Relaxed crystal structures

CaSeO3 (Pnma), relaxed in r2SCAN:
{"group": "Pnma", "cell": {"a": 6.44, "b": 8.346, "c": 5.362}, "sites": [["Ca", "4a", 0, 0, 0], ["Se", "4c", 0.0287, 0.25, 0.4834], ["O", "4c", 0.0794, 0.25, 0.796], ["O", "8d", 0.1723, 0.0923, 0.3731]]}

CaSO3 (Pnma), relaxed in r2SCAN:
{"group": "Pnma", "cell": {"a": 6.712, "b": 8.292, "c": 4.973}, "sites": [["Ca", "4a", 0, 0, 0], ["S", "4c", 0.0577, 0.25, 0.4766], ["O", "4c", 0.0672, 0.25, 0.7862], ["O", "8d", 0.1794, 0.1011, 0.3923]]}

MgSO3 (Pnma), relaxed in r2SCAN:
{"group": "Pnma", "cell": {"a": 6.006, "b": 7.568, "c": 4.753}, "sites": [["Mg", "4a", 0, 0, 0], ["S", "4c", 0.0494, 0.25, 0.4777], ["O", "4c", 0.074, 0.25, 0.8024], ["O", "8d", 0.1839, 0.0881, 0.3747]]}

ZnSO3 (Pnma), relaxed in r2SCAN:
{"group": "Pnma", "cell": {"a": 5.971, "b": 7.571, "c": 4.81}, "sites": [["Zn", "4a", 0, 0, 0], ["S", "4c", 0.0545, 0.25, 0.4813], ["O", "4c", 0.0823, 0.25, 0.8019], ["O", "8d", 0.1891, 0.0875, 0.3787]]}
